Relaxed point defects in MgZn3Al4B4O16 (Pm)

Each is one defect in a periodic cell, named by the atoms that it adds and removes. Nearby atoms may have rearranged, and its site needn't be the most stable one. Unless it was free, the lattice is the bulk crystal's, which may come from another functional.

One interstitial H atom (Al8B8HMg2O32Zn6, net moment 1 μB), relaxed in r2SCAN with the lattice free:
57
Lattice="9.9993 -5.6888 0.0232 10.0096 -11.3775 4.3565 19.9989 -22.7549 0.0464" pbc="T T T"
Zn 27.166 -25.598 0.115
Al 20.018 -21.328 0.073
Al 20.018 -18.491 0.073
Zn 17.191 -14.22 0.098
Al 10.016 -9.953 0.059
Al 10.016 -7.111 0.059
B 15.84 -17.032 0.41
B 5.841 -5.72 0.387
O 16.452 -18.212 1.031
O 6.455 -6.909 1.027
O 29.476 -28.44 1.146
O 26.451 -27.295 1.054
O 24.231 -25.598 1.094
O 19.477 -17.067 1.123
O 16.455 -15.843 1.05
O 14.198 -14.22 1.072
O 14.421 -11.392 1.144
O 21.5 -23.949 1.205
O 24.421 -22.738 1.167
O 21.511 -21.569 1.206
O 19.341 -19.909 1.206
O 11.512 -12.561 1.182
O 11.501 -10.181 1.182
O 9.239 -8.532 1.177
B 20.9 -22.754 1.85
B 10.9 -11.375 1.827
H 27.24 -25.599 1.963
Zn 22.218 -19.909 2.145
Zn 32.209 -31.286 2.178
Al 24.978 -27.028 2.214
Al 24.978 -24.168 2.214
Al 14.981 -15.64 2.198
Al 14.981 -12.801 2.198
Zn 27.791 -28.445 2.31
Zn 17.791 -17.062 2.287
B 29.145 -31.287 2.646
B 19.198 -19.909 2.624
O 15.545 -14.22 3.238
O 28.537 -30.087 3.284
O 25.764 -28.422 3.341
O 25.52 -25.598 3.272
O 20.83 -22.758 3.277
O 18.574 -21.116 3.251
O 18.574 -18.703 3.251
O 15.764 -17.085 3.318
O 18.537 -15.42 3.261
O 10.83 -11.372 3.254
O 33.51 -32.492 3.4
O 30.557 -31.287 3.366
O 23.511 -24.393 3.377
O 23.526 -21.113 3.39
O 20.585 -19.909 3.374
O 13.527 -13.016 3.367
B 24.112 -25.598 3.997
B 14.125 -14.221 3.979
Mg 22.769 -22.755 4.333
Mg 32.769 -34.13 4.356
